Relaxed structures from a DFT study of the gas-phase protolysis MoCp(CO)2(NO) + HCOOH → Mo(HCOO)(CO)2(NO) + CpH

They can include metastable forms and fragments. Learned potentials proposed many of the starting structures.

A free molecule (3 C, 1 H, 1 Mo, 1 N and 5 O atoms, singlet), relaxed in ωB97X-D3(BJ):
11
pbc="F F F"
Mo 0.024 -0.1 -0.314
C -1.038 -1.791 -0.439
O -1.63 -2.765 -0.518
C 0.728 -0.793 1.369
O 1.161 -1.203 2.346
N 1.372 -0.926 -1.121
O 2.253 -1.449 -1.667
O -1.523 1.328 0.303
C -0.728 2.295 0.092
H -1.064 3.334 0.272
O 0.444 2.071 -0.323

The reactants' complex (8 C, 7 H, 1 Mo, 1 N and 5 O atoms, singlet), relaxed in ωB97X-D3(BJ):
22
pbc="F F F"
Mo 0.747 -0.108 -0.837
C -1.152 0.96 -1.781
H -1.103 1.979 -2.166
C -1.471 0.592 -0.444
H -1.712 1.261 0.38
C -1.421 -0.831 -0.361
H -1.612 -1.409 0.542
C -1.063 -1.339 -1.64
H -0.972 -2.39 -1.911
C -0.896 -0.223 -2.525
H -0.646 -0.273 -3.584
C 1.862 1.513 -1.199
O 2.472 2.462 -1.393
C 2.082 -1.244 -1.797
O 2.821 -1.929 -2.34
N 1.536 -0.376 0.73
O 2.007 -0.573 1.794
O -1.195 0.191 2.72
C -0.698 0.463 3.784
H -1.274 0.815 4.663
O 0.597 0.39 4.078
H 1.088 0.068 3.288
